Crystal record: Tl2CuNiCl6 (P-3m1)

Tl2CuNiCl6 was derived from Rb2CuMnCl6 (P-3m1; itself a constructed crystal) by replacing Mn by Ni, then replacing Rb by Tl.

How was it computed?
We optimised the atoms and lattice with plane-wave r2SCAN in VASP, keeping the symmetry. For comparison we relaxed it with PBEsol (Quantum ESPRESSO).

Computing times, on virtual CPUs of a shared Intel Xeon server
Method | k-points | One run
r2SCAN (VASP) | 5×5×5 | not given
r2SCAN (GPAW) | 5×5×5 | 5.5 min on 8 CPUs
PBEsol (Quantum ESPRESSO) | 5×5×5 | not given
TM (VASP) | 5×5×5 | not given
r2SCAN+rVV10 (VASP) | 5×5×5 | not given
HSE12s (VASP) | 3×3×3 | not given
HSE06 (VASP) | 3×3×3 | not given
One run is the wall time to compute the 10-atom cell from scratch, at fixed geometry with those k-points, plus any analysis of its bands, orbitals and charges, which differs between methods.

A machine-learned potential finds that this structure, once disturbed, distorts and gains at least 18 meV per atom. r2SCAN tends to overstate a metal's moments. r2SCAN often misses the gap of magnetic compounds like this one. The density of states is a broadened average over interpolated bands, and can be 20% or more from the value at the Fermi level itself. The spins were started parallel, and another order may lie lower.

Where are the atoms?
{"space_group": "P-3m1 (No. 164)", "abc_angstrom": [6.853, 6.853, 5.87], "angles": [90, 90, 120], "sites": [["Cl", "6i", 0.3217, 0.1608, 0.2531], ["Ni", "1b", 0, 0, 0.5], ["Cu", "1a", 0, 0, 0], ["Tl", "2d", 0.3333, 0.6667, 0.2535]]}

What does the calculation predict?
Method | Formation energy (eV/atom) | Spin moment per atom (μB) | Volume per atom (Å³) | Density of states at E_F (states/eV per atom)
r2SCAN | −0.990 | 0.30 | 23.87 | 0.46
PBEsol | n/a | 0.10 | n/a | 0.42

It has no band gap in r2SCAN, and the states at the Fermi level are mainly Cu d and Cl p. In GPAW, r2SCAN converged to another spin state. All-electron PBEsol in the program FLEUR disagrees on the density of states at E_F, giving 0.77 states/eV per atom. PBEsol+DMFT in the program w2dynamics has no result, as it moved more charge than its fixed density allows.

What is known of its stability?
At 0 K, the machine-learned potential PET-OMat-S finds it unstable, with imaginary vibration at the zone centre (down to 131i cm⁻¹).